Relaxed structures: Fm-3m CaF2(111) on R-3m RbLaO2(0001)

2 cells of CaF2(111) on 2 of RbLaO2(0001), with [10-1] along [11-20]; the film is strained by −3.0% and −3.0% in the plane and +3.2% along its normal. The learned potential PET-MAD placed the film on the substrate, for up to three pairs of terminations. DFT then relaxed up to 6 Å on each side of the interface, with the rest of the substrate held and the rest of the film rigid, and the same atoms of each slab alone.

The interface (12 Ca, 24 F, 6 La, 12 O and 6 Rb atoms), relaxed in r2SCAN+rVV10:
60
Lattice="-1.8612 3.2237 0 -5.5835 -3.2237 0 0 0 53.76" pbc="T T F"
Rb -3.918 -0.114 7.25
O -1.978 -1.141 9.019
O -5.531 -1.044 9.211
La -1.863 1.077 10.144
La -3.742 -2.157 10.378
O -1.928 3.184 11.437
O -3.683 0.024 11.52
Rb -5.583 -1.075 13.491
Rb -1.861 -1.075 13.491
O -3.722 -2.149 15.544
O -1.861 1.075 15.544
La -3.722 0 16.736
La 0 0 16.736
O -5.583 -1.075 17.927
O -1.861 -1.075 17.927
Rb -3.722 -2.149 19.981
Rb -1.861 1.075 19.981
O -3.788 -0.029 21.99
O -5.532 -3.184 22.076
La -1.865 -1.067 23.098
La -5.612 -1.081 23.346
O -1.945 1.036 24.298
O -3.62 -2.077 24.494
Rb -3.581 0.101 26.154
F -5.372 -0.906 28.631
F -1.717 -0.945 28.551
Ca -1.673 1.231 29.399
Ca -3.551 -2.003 29.484
F -5.429 -3.087 30.265
F -3.519 0.164 30.288
F -3.552 -2.002 31.826
F -1.677 1.23 31.824
Ca -5.412 -3.076 32.659
Ca -3.54 0.154 32.661
F -5.404 -0.922 33.491
F -1.687 -0.925 33.491
F -5.407 -3.073 35.05
F -3.546 0.151 35.05
Ca -5.406 -0.924 35.883
Ca -1.684 -0.924 35.883
F -3.544 -1.999 36.716
F -1.683 1.225 36.716
F -5.407 -0.923 38.285
F -1.685 -0.923 38.285
Ca -3.545 -1.998 39.119
Ca -1.684 1.225 39.119
F -5.405 -3.074 39.951
F -3.544 0.15 39.951
F -3.546 -2 41.519
F -1.685 1.224 41.519
Ca -5.406 -3.072 42.36
Ca -3.545 0.151 42.36
F -5.407 -0.926 43.19
F -1.685 -0.926 43.19
F -5.408 -3.077 44.736
F -3.546 0.146 44.736
Ca -5.406 -0.929 45.578
Ca -1.683 -0.929 45.578
F -3.547 -2.003 46.445
F -1.686 1.22 46.445

The strained slab of Fm-3m CaF2(111) alone (12 Ca and 24 F atoms), relaxed in r2SCAN+rVV10:
36
Lattice="-1.8612 3.2237 0 -5.5835 -3.2237 0 0 0 32" pbc="T T F"
F -5.416 -0.922 7.08
F -1.694 -0.922 7.08
Ca -3.555 -1.997 7.936
Ca -1.694 1.227 7.936
F -5.417 -3.072 8.773
F -3.555 0.152 8.774
F -3.557 -1.997 10.318
F -1.695 1.227 10.319
Ca -5.418 -3.072 11.154
Ca -3.557 0.152 11.154
F -5.418 -0.922 11.987
F -1.696 -0.923 11.987
F -5.42 -3.072 13.549
F -3.559 0.152 13.549
Ca -5.42 -0.923 14.382
Ca -1.697 -0.923 14.382
F -3.557 -1.998 15.215
F -1.696 1.225 15.215
F -5.42 -0.923 16.784
F -1.698 -0.923 16.784
Ca -3.558 -1.998 17.617
Ca -1.697 1.226 17.617
F -5.419 -3.073 18.45
F -3.558 0.151 18.45
F -3.559 -1.999 20.018
F -1.698 1.224 20.018
Ca -5.419 -3.072 20.859
Ca -3.558 0.152 20.859
F -5.42 -0.926 21.689
F -1.698 -0.926 21.689
F -5.421 -3.077 23.235
F -3.56 0.147 23.235
Ca -5.419 -0.928 24.077
Ca -1.697 -0.928 24.077
F -3.56 -2.003 24.944
F -1.699 1.221 24.944
